Relaxed structures from a DFT study of Al on Ir's site at the top of the slip by 1/6[11-2] on (111) in Ir (Fm-3m)

They can include metastable forms and reference structures, such as a clean host or a free molecule. Learned potentials proposed many of the starting structures, and made any amorphous part.

A guest at one site (AlIr119), relaxed in r2SCAN with the slip held:
120
Lattice="8.1569 -4.7094 0 0 9.4187 0 -0.571 1.2401 22.2693" pbc="T T T"
Ir 5.439 -1.571 1.075
Ir 1.36 0.786 1.075
Ir 4.078 0.785 1.076
Ir 6.797 0.785 1.076
Ir -0.003 3.14 1.078
Ir 2.719 3.139 1.076
Ir 5.44 3.14 1.077
Ir 1.359 5.495 1.075
Ir 4.078 5.494 1.075
Ir 6.798 5.494 1.076
Ir -0.001 7.849 1.074
Ir 2.719 7.847 1.08
Ir 4.077 -0.785 3.294
Ir 6.794 -0.783 3.305
Ir 0.001 1.571 3.292
Ir 2.72 1.57 3.303
Ir 5.437 1.572 3.293
Ir 1.36 3.924 3.293
Ir 4.079 3.923 3.293
Ir 6.8 3.926 3.304
Ir -0.001 6.278 3.294
Ir 2.719 6.276 3.305
Ir 5.438 6.278 3.293
Ir 1.36 8.634 3.293
Ir 6.799 -2.361 5.52
Ir 2.72 0.001 5.52
Ir 5.444 -0.001 5.509
Ir 6.794 2.35 5.522
Ir 1.36 2.356 5.521
Ir 4.079 2.354 5.522
Ir 0.004 4.71 5.52
Ir 2.721 4.715 5.509
Ir 5.433 4.71 5.523
Ir 1.356 7.069 5.52
Ir 4.081 7.068 5.519
Ir -0.009 9.414 5.503
Ir 5.441 -1.568 7.734
Ir 1.362 0.787 7.721
Ir 6.795 0.782 7.74
Ir 0.007 3.139 7.738
Ir 5.429 3.134 7.749
Ir 1.364 5.496 7.735
Ir 4.076 5.493 7.739
Ir 6.803 5.491 7.739
Ir 0 7.854 7.74
Ir 2.722 7.855 7.739
Ir 4.068 0.791 7.751
Ir 2.718 3.129 7.751
Ir 4.07 -0.802 9.928
Ir 6.792 -0.788 9.938
Ir 0.022 1.578 9.929
Ir 5.421 1.571 9.949
Ir 1.34 3.925 9.927
Ir 4.071 3.909 9.949
Ir 6.802 3.927 9.943
Ir 0.003 6.279 9.941
Ir 2.715 6.275 9.938
Ir 5.44 6.283 9.939
Ir 1.378 8.651 9.931
Al 2.729 1.575 9.977
Ir 0.793 0.459 12.242
Ir 2.152 2.826 12.249
Ir 4.861 -1.898 12.258
Ir 7.582 -1.897 12.258
Ir 3.522 0.449 12.251
Ir 6.226 0.456 12.261
Ir 4.859 2.805 12.264
Ir 7.581 2.813 12.261
Ir 0.787 5.157 12.259
Ir 3.508 5.166 12.26
Ir 6.226 5.16 12.261
Ir 2.147 7.516 12.258
Ir 2.149 1.241 14.446
Ir 7.589 -3.468 14.459
Ir 3.504 -1.117 14.472
Ir 6.224 -1.116 14.465
Ir 4.868 1.242 14.469
Ir 7.585 1.24 14.464
Ir 0.785 3.594 14.474
Ir 3.507 3.593 14.469
Ir 6.229 3.596 14.467
Ir 2.146 5.948 14.464
Ir 4.868 5.949 14.465
Ir 0.792 8.307 14.46
Ir 6.227 -2.685 16.681
Ir 2.146 -0.327 16.681
Ir 4.867 -0.33 16.684
Ir 7.588 -0.332 16.676
Ir 0.79 2.023 16.682
Ir 3.506 2.024 16.679
Ir 6.226 2.026 16.684
Ir 2.149 4.379 16.684
Ir 4.868 4.38 16.683
Ir 7.586 4.38 16.682
Ir 0.788 6.735 16.681
Ir 3.505 6.738 16.675
Ir 4.867 -1.9 18.903
Ir 7.585 -1.899 18.904
Ir 0.789 0.455 18.904
Ir 3.508 0.455 18.905
Ir 6.227 0.455 18.905
Ir 2.149 2.81 18.904
Ir 4.867 2.81 18.902
Ir 7.586 2.81 18.903
Ir 0.788 5.165 18.903
Ir 3.508 5.166 18.903
Ir 6.226 5.165 18.906
Ir 2.148 7.52 18.906
Ir 7.586 -3.469 21.124
Ir 3.508 -1.115 21.126
Ir 6.228 -1.115 21.123
Ir 2.148 1.241 21.123
Ir 4.866 1.241 21.127
Ir 7.586 1.24 21.124
Ir 0.79 3.595 21.123
Ir 3.507 3.593 21.124
Ir 6.225 3.595 21.125
Ir 2.147 5.95 21.123
Ir 4.867 5.95 21.125
Ir 0.789 8.304 21.125

A guest at one site (AlIr119), relaxed in r2SCAN with the slip held:
120
Lattice="8.1569 -4.7094 0 0 9.4187 0 -0.571 1.2401 22.2693" pbc="T T T"
Ir 5.434 -1.568 1.083
Ir 1.36 0.785 1.08
Ir 4.079 0.787 1.073
Ir 6.798 0.785 1.076
Ir 0 3.14 1.072
Ir 2.72 3.139 1.073
Ir 5.442 3.141 1.086
Ir 1.359 5.491 1.084
Ir 4.079 5.494 1.075
Ir 6.797 5.495 1.072
Ir 0 7.848 1.072
Ir 2.718 7.848 1.073
Ir 4.082 -0.787 3.288
Ir 6.803 -0.786 3.299
Ir 0.002 1.57 3.297
Ir 2.716 1.568 3.299
Ir 5.434 1.566 3.298
Ir 1.36 3.929 3.287
Ir 4.073 3.923 3.3
Ir 6.794 3.922 3.287
Ir -0.002 6.284 3.298
Ir 2.721 6.284 3.298
Ir 5.441 6.275 3.298
Ir 1.36 8.636 3.297
Ir 6.802 -2.357 5.524
Ir 2.713 0.004 5.524
Ir 5.438 -0.005 5.519
Ir 1.36 2.35 5.524
Ir 4.074 2.352 5.526
Ir 6.795 2.356 5.52
Ir 0.003 4.711 5.52
Ir 2.715 4.712 5.519
Ir 5.438 4.706 5.52
Ir 1.36 7.069 5.524
Ir 4.082 7.067 5.52
Ir 0.004 9.42 5.52
Ir 5.437 -1.569 7.737
Ir 4.061 0.784 7.736
Ir 6.797 0.785 7.734
Ir 0.011 3.126 7.736
Ir 2.709 3.125 7.736
Ir 5.44 3.141 7.733
Ir 1.36 5.493 7.736
Ir 4.078 5.494 7.734
Ir 6.813 5.494 7.732
Ir 0.008 7.862 7.732
Ir 2.713 7.865 7.737
Al 1.356 0.784 7.757
Ir 4.068 -0.78 9.935
Ir 6.792 -0.788 9.935
Ir 0.004 1.558 9.933
Ir 2.726 1.575 9.936
Ir 5.441 1.575 9.935
Ir 1.359 3.914 9.934
Ir 4.085 3.925 9.936
Ir 6.804 3.928 9.929
Ir 0.001 6.276 9.935
Ir 2.714 6.276 9.935
Ir 5.436 6.282 9.934
Ir 1.353 8.643 9.931
Ir 0.794 0.46 12.249
Ir 4.866 -1.897 12.26
Ir 7.585 -1.897 12.265
Ir 3.507 0.451 12.264
Ir 6.224 0.459 12.259
Ir 2.144 2.811 12.263
Ir 4.862 2.807 12.262
Ir 7.587 2.81 12.256
Ir 0.79 5.163 12.26
Ir 3.509 5.16 12.26
Ir 6.227 5.166 12.255
Ir 2.15 7.517 12.265
Ir 7.586 -3.471 14.463
Ir 3.507 -1.116 14.47
Ir 6.228 -1.114 14.462
Ir 2.147 1.239 14.465
Ir 4.867 1.24 14.466
Ir 7.586 1.241 14.463
Ir 0.787 3.596 14.469
Ir 3.508 3.595 14.467
Ir 6.228 3.596 14.466
Ir 4.868 5.948 14.463
Ir 2.149 5.951 14.461
Ir 0.787 8.304 14.463
Ir 6.226 -2.684 16.681
Ir 2.148 -0.33 16.683
Ir 4.866 -0.329 16.684
Ir 7.586 -0.33 16.68
Ir 0.789 2.024 16.683
Ir 3.509 2.025 16.68
Ir 6.227 2.025 16.682
Ir 2.147 4.379 16.681
Ir 4.867 4.381 16.684
Ir 7.585 4.379 16.681
Ir 0.788 6.735 16.684
Ir 3.507 6.734 16.68
Ir 4.867 -1.9 18.905
Ir 7.587 -1.899 18.902
Ir 0.788 0.456 18.903
Ir 3.507 0.456 18.906
Ir 6.227 0.456 18.906
Ir 2.147 2.809 18.903
Ir 4.866 2.81 18.905
Ir 7.586 2.81 18.906
Ir 0.789 5.165 18.904
Ir 3.508 5.165 18.906
Ir 6.226 5.165 18.905
Ir 2.148 7.519 18.906
Ir 7.587 -3.469 21.124
Ir 3.508 -1.114 21.125
Ir 6.225 -1.114 21.126
Ir 2.147 1.241 21.124
Ir 4.867 1.24 21.126
Ir 7.586 1.241 21.125
Ir 0.788 3.595 21.125
Ir 3.508 3.595 21.128
Ir 6.226 3.596 21.124
Ir 2.148 5.949 21.124
Ir 4.867 5.949 21.125
Ir 0.789 8.302 21.126

A guest at one site (AlIr119), relaxed in r2SCAN with the slip held:
120
Lattice="8.1569 -4.7094 0 0 9.4187 0 -0.571 1.2401 22.2693" pbc="T T T"
Ir 5.441 -1.574 1.078
Ir 1.36 0.787 1.076
Ir 4.083 0.782 1.066
Ir 6.803 0.784 1.079
Ir 0.001 3.139 1.076
Ir 2.718 3.139 1.078
Ir 5.434 3.135 1.078
Ir 1.36 5.5 1.066
Ir 4.073 5.493 1.079
Ir 6.793 5.491 1.067
Ir -0.002 7.854 1.079
Ir 2.721 7.855 1.079
Ir 4.082 -0.782 3.299
Ir 6.803 -0.788 3.302
Ir 0.005 1.572 3.298
Ir 2.714 1.572 3.297
Ir 5.437 1.566 3.3
Ir 1.359 3.921 3.298
Ir 4.074 3.921 3.302
Ir 6.794 3.928 3.298
Ir 0.003 6.281 3.299
Ir 2.716 6.28 3.299
Ir 5.438 6.275 3.299
Ir 1.36 8.639 3.302
Ir 6.814 -2.354 5.517
Ir 2.712 0.014 5.517
Ir 5.439 -0.001 5.517
Al 1.356 2.353 5.512
Ir 4.062 2.355 5.517
Ir 6.798 2.355 5.519
Ir 0.008 4.696 5.515
Ir 2.711 4.695 5.516
Ir 5.437 4.709 5.517
Ir 1.359 7.065 5.517
Ir 4.079 7.064 5.518
Ir 0.008 9.433 5.517
Ir 5.439 -1.565 7.731
Ir 1.358 0.792 7.73
Ir 4.074 0.787 7.727
Ir 6.795 0.782 7.731
Ir 0.007 3.134 7.731
Ir 2.713 3.137 7.729
Ir 5.436 3.144 7.73
Ir 1.359 5.49 7.726
Ir 4.081 5.491 7.73
Ir 6.803 5.497 7.727
Ir 0.004 7.848 7.732
Ir 2.715 7.848 7.731
Ir 4.073 -0.785 9.936
Ir 6.801 -0.778 9.948
Ir -0.006 1.567 9.941
Ir 2.719 1.57 9.939
Ir 5.436 1.575 9.935
Ir 1.359 3.923 9.939
Ir 4.074 3.923 9.946
Ir 6.8 3.925 9.935
Ir -0.003 6.274 9.936
Ir 2.723 6.274 9.934
Ir 5.44 6.281 9.936
Ir 1.368 8.635 9.948
Ir 4.868 -1.901 12.26
Ir 7.586 -1.898 12.265
Ir 0.79 0.455 12.265
Ir 3.509 0.456 12.263
Ir 6.226 0.451 12.254
Ir 2.146 2.809 12.259
Ir 4.869 2.811 12.263
Ir 7.585 2.811 12.261
Ir 0.79 5.165 12.263
Ir 3.508 5.165 12.262
Ir 6.228 5.166 12.258
Ir 2.143 7.522 12.253
Ir 7.585 -3.47 14.466
Ir 3.507 -1.115 14.463
Ir 6.225 -1.114 14.467
Ir 2.149 1.24 14.467
Ir 4.867 1.241 14.467
Ir 7.584 1.239 14.463
Ir 0.79 3.596 14.467
Ir 3.508 3.595 14.465
Ir 6.227 3.595 14.466
Ir 2.148 5.949 14.464
Ir 4.866 5.95 14.467
Ir 0.789 8.304 14.468
Ir 6.227 -2.683 16.684
Ir 2.148 -0.329 16.684
Ir 4.867 -0.33 16.684
Ir 7.587 -0.33 16.681
Ir 0.788 2.025 16.681
Ir 3.506 2.026 16.685
Ir 6.227 2.025 16.683
Ir 2.147 4.379 16.683
Ir 4.867 4.379 16.684
Ir 7.586 4.379 16.685
Ir 0.788 6.734 16.683
Ir 3.507 6.735 16.683
Ir 4.866 -1.9 18.905
Ir 7.586 -1.899 18.905
Ir 0.789 0.454 18.907
Ir 3.508 0.456 18.906
Ir 6.225 0.456 18.906
Ir 2.148 2.811 18.904
Ir 4.868 2.809 18.906
Ir 7.586 2.811 18.905
Ir 0.789 5.164 18.905
Ir 3.509 5.165 18.908
Ir 6.225 5.164 18.904
Ir 2.148 7.519 18.904
Ir 7.586 -3.47 21.121
Ir 3.507 -1.115 21.125
Ir 6.227 -1.114 21.122
Ir 2.147 1.24 21.121
Ir 4.864 1.242 21.133
Ir 7.586 1.24 21.121
Ir 0.789 3.595 21.129
Ir 3.507 3.596 21.122
Ir 6.226 3.594 21.125
Ir 2.148 5.949 21.122
Ir 4.87 5.951 21.133
Ir 0.789 8.301 21.133

A guest at one site (AlIr119), relaxed in r2SCAN with the slip held:
120
Lattice="8.1569 -4.7094 0 0 9.4187 0 -0.571 1.2401 22.2693" pbc="T T T"
Ir 5.441 -1.567 1.078
Ir 1.364 0.787 1.079
Ir 4.073 0.788 1.079
Ir 6.796 0.78 1.078
Ir 0.006 3.136 1.082
Ir 2.72 3.135 1.08
Ir 5.433 3.136 1.083
Ir 1.364 5.496 1.078
Ir 4.074 5.495 1.078
Ir 6.798 5.49 1.079
Ir -0.003 7.852 1.078
Ir 2.719 7.855 1.083
Ir 4.07 -0.771 3.296
Ir 6.797 -0.785 3.295
Ir 0.015 1.57 3.294
Al 2.72 1.57 3.295
Ir 5.423 1.57 3.296
Ir 1.366 3.91 3.295
Ir 4.071 3.911 3.295
Ir 6.798 3.925 3.295
Ir 0 6.28 3.296
Ir 2.719 6.279 3.295
Ir 5.438 6.279 3.295
Ir 1.367 8.647 3.295
Ir 6.8 -2.351 5.514
Ir 2.72 0.002 5.514
Ir 5.432 0.003 5.511
Ir 1.364 2.353 5.514
Ir 4.073 2.352 5.514
Ir 6.796 2.358 5.514
Ir -0.003 4.707 5.513
Ir 2.719 4.703 5.509
Ir 5.44 4.707 5.515
Ir 1.363 7.065 5.514
Ir 4.075 7.062 5.513
Ir 0.005 9.422 5.511
Ir 5.433 -1.569 7.73
Ir 1.363 0.787 7.732
Ir 4.076 0.785 7.732
Ir 6.793 0.79 7.731
Ir -0.007 3.141 7.743
Ir 2.718 3.137 7.731
Ir 5.446 3.144 7.742
Ir 1.358 5.489 7.73
Ir 4.08 5.488 7.73
Ir 6.801 5.499 7.731
Ir 0.006 7.849 7.731
Ir 2.718 7.844 7.743
Ir 4.08 -0.785 9.942
Ir 6.801 -0.786 9.93
Ir 0.001 1.567 9.942
Ir 2.72 1.571 9.933
Ir 5.437 1.569 9.94
Ir 1.361 3.926 9.94
Ir 4.077 3.923 9.941
Ir 6.794 3.923 9.929
Ir 0.001 6.278 9.939
Ir 2.719 6.283 9.929
Ir 5.438 6.28 9.939
Ir 1.358 8.635 9.942
Ir 4.867 -1.9 12.262
Ir 7.586 -1.9 12.261
Ir 0.788 0.455 12.262
Ir 3.507 0.455 12.262
Ir 6.227 0.455 12.261
Ir 2.148 2.808 12.261
Ir 4.869 2.81 12.26
Ir 7.585 2.81 12.259
Ir 0.788 5.166 12.262
Ir 3.508 5.166 12.259
Ir 6.226 5.164 12.262
Ir 2.148 7.52 12.264
Ir 7.585 -3.469 14.467
Ir 3.507 -1.115 14.468
Ir 6.227 -1.115 14.467
Ir 2.148 1.241 14.465
Ir 4.866 1.241 14.468
Ir 7.586 1.24 14.468
Ir 0.79 3.595 14.464
Ir 3.506 3.594 14.464
Ir 6.227 3.595 14.467
Ir 2.148 5.949 14.466
Ir 4.868 5.95 14.468
Ir 0.789 8.303 14.468
Ir 6.226 -2.685 16.684
Ir 2.148 -0.331 16.685
Ir 4.868 -0.329 16.684
Ir 7.584 -0.329 16.684
Ir 0.789 2.025 16.683
Ir 3.507 2.025 16.683
Ir 6.226 2.025 16.684
Ir 2.148 4.379 16.683
Ir 4.868 4.38 16.685
Ir 7.585 4.38 16.683
Ir 0.789 6.735 16.684
Ir 3.507 6.734 16.683
Ir 4.867 -1.9 18.905
Ir 7.586 -1.899 18.902
Ir 0.789 0.454 18.902
Ir 3.506 0.455 18.902
Ir 6.224 0.457 18.913
Ir 2.148 2.81 18.909
Ir 4.867 2.811 18.902
Ir 7.586 2.81 18.905
Ir 0.788 5.164 18.902
Ir 3.508 5.164 18.902
Ir 6.23 5.166 18.913
Ir 2.148 7.516 18.913
Ir 7.581 -3.472 21.115
Ir 3.509 -1.108 21.128
Ir 6.23 -1.12 21.128
Ir 2.148 1.242 21.126
Ir 4.872 1.238 21.115
Ir 7.592 1.239 21.128
Ir 0.79 3.594 21.126
Ir 3.506 3.593 21.127
Ir 6.223 3.59 21.127
Ir 4.861 5.948 21.128
Ir 2.148 5.954 21.115
Ir 0.786 8.31 21.128

A guest at one site (AlIr119), relaxed in r2SCAN with the slip held:
120
Lattice="8.1569 -4.7094 0 0 9.4187 0 -0.571 1.2401 22.2693" pbc="T T T"
Ir 5.438 -1.569 1.076
Al 1.36 0.785 1.076
Ir 4.063 0.785 1.075
Ir 6.798 0.784 1.075
Ir 0.007 3.127 1.075
Ir 2.71 3.125 1.075
Ir 5.438 3.14 1.076
Ir 1.36 5.494 1.075
Ir 4.078 5.494 1.075
Ir 6.813 5.494 1.076
Ir 0.008 7.864 1.076
Ir 2.712 7.862 1.077
Ir 4.072 -0.782 3.289
Ir 6.794 -0.787 3.292
Ir 0.005 1.566 3.292
Ir 2.716 1.568 3.292
Ir 5.437 1.574 3.292
Ir 1.359 3.918 3.288
Ir 4.081 3.922 3.292
Ir 6.803 3.928 3.288
Ir 0.004 6.279 3.291
Ir 2.716 6.277 3.292
Ir 5.439 6.284 3.291
Ir 1.359 8.638 3.291
Ir 6.792 -2.352 5.526
Ir 2.718 0 5.515
Ir 5.435 0.004 5.514
Ir 1.359 2.353 5.515
Ir 4.083 2.357 5.527
Ir 6.803 2.355 5.514
Ir -0.002 4.704 5.513
Ir 2.721 4.704 5.514
Ir 5.442 4.714 5.514
Ir 1.36 7.059 5.526
Ir 4.073 7.065 5.514
Ir 0.001 9.42 5.515
Ir 5.441 -1.571 7.726
Ir 1.359 0.785 7.728
Ir 4.079 0.784 7.737
Ir 6.797 0.785 7.734
Ir 0.001 3.14 7.736
Ir 2.719 3.14 7.737
Ir 5.434 3.138 7.726
Ir 1.36 5.498 7.726
Ir 4.078 5.494 7.733
Ir 6.798 5.493 7.736
Ir -0.001 7.849 7.736
Ir 2.719 7.85 7.737
Ir 4.077 -0.788 9.938
Ir 6.797 -0.785 9.938
Ir 0.002 1.57 9.937
Ir 2.718 1.569 9.937
Ir 5.438 1.571 9.939
Ir 1.356 3.925 9.936
Ir 4.079 3.924 9.94
Ir 6.798 3.925 9.936
Ir 0.002 6.278 9.939
Ir 2.72 6.279 9.938
Ir 5.438 6.28 9.937
Ir 1.359 8.635 9.937
Ir 4.867 -1.9 12.261
Ir 7.587 -1.901 12.259
Ir 0.787 0.456 12.259
Ir 3.507 0.457 12.265
Ir 6.227 0.456 12.262
Ir 2.15 2.809 12.262
Ir 4.866 2.809 12.263
Ir 7.586 2.81 12.262
Ir 0.788 5.164 12.261
Ir 3.506 5.164 12.262
Ir 6.226 5.165 12.261
Ir 2.149 7.52 12.263
Ir 7.586 -3.469 14.466
Ir 3.508 -1.115 14.467
Ir 6.224 -1.114 14.468
Ir 2.148 1.241 14.467
Ir 4.867 1.24 14.468
Ir 7.586 1.24 14.467
Ir 0.789 3.594 14.466
Ir 3.51 3.597 14.471
Ir 6.226 3.595 14.466
Ir 2.148 5.95 14.466
Ir 4.866 5.949 14.467
Ir 0.788 8.302 14.468
Ir 6.227 -2.684 16.68
Ir 2.147 -0.33 16.68
Ir 4.864 -0.328 16.691
Ir 7.586 -0.33 16.68
Ir 0.788 2.025 16.688
Ir 3.508 2.026 16.68
Ir 6.226 2.025 16.684
Ir 2.148 4.379 16.681
Ir 4.87 4.382 16.692
Ir 7.586 4.379 16.68
Ir 0.789 6.731 16.692
Ir 3.507 6.734 16.683
Ir 4.871 -1.905 18.908
Ir 7.587 -1.9 18.906
Ir 0.788 0.457 18.906
Ir 3.513 0.452 18.895
Ir 6.232 0.454 18.908
Ir 2.147 2.809 18.907
Ir 4.863 2.805 18.908
Ir 7.584 2.816 18.908
Ir 0.788 5.17 18.896
Ir 3.502 5.164 18.909
Ir 6.221 5.162 18.895
Ir 2.15 7.525 18.908
Ir 7.591 -3.467 21.129
Ir 3.511 -1.113 21.128
Ir 6.233 -1.118 21.132
Ir 2.143 1.244 21.128
Ir 4.866 1.236 21.128
Ir 7.589 1.242 21.128
Ir 0.789 3.59 21.129
Ir 3.502 3.591 21.132
Ir 6.224 3.598 21.127
Ir 2.144 5.95 21.128
Ir 4.867 5.946 21.128
Ir 0.789 8.311 21.132
